Relaxed surfaces of Y2O2Te (I4/mmm)

Miller indices refer to the conventional cell with roughly a = 3.9 Å, c = 12.5 Å. A slab's termination, or an adsorbate's site, needn't be the most stable one. Unless it was free, the lattice is the bulk crystal's, which may come from another functional.

A (100) slab (12 O, 6 Te and 12 Y atoms), relaxed in r2SCAN+rVV10 with the first 10 atoms held:
30
Lattice="3.9113 0 0 0 12.3869 0 0 0 25.0782" pbc="T T F"
Te 0 0 11.561
O 1.956 3.097 11.561
Y 0 4.178 11.561
Y 0 8.209 11.561
O 1.956 9.29 11.561
Y 1.956 2.016 13.517
O 0 3.097 13.517
Te 1.956 6.193 13.517
O 0 9.29 13.517
Y 1.956 10.371 13.517
O 1.956 3.16 7.614
O 1.956 9.227 7.614
Te 0 0 7.85
Y 0 3.991 7.778
Y 0 8.396 7.778
Te 1.956 6.193 9.208
Y 1.956 1.914 9.535
Y 1.956 10.473 9.535
O 0 3.08 9.643
O 0 9.307 9.643
O 1.956 3.114 15.436
O 1.956 9.273 15.436
Y 0 4.28 15.544
Y 0 8.107 15.544
Te 0 0 15.87
Te 1.956 6.193 17.229
Y 1.956 2.203 17.3
Y 1.956 10.184 17.3
O 0 3.033 17.464
O 0 9.354 17.464
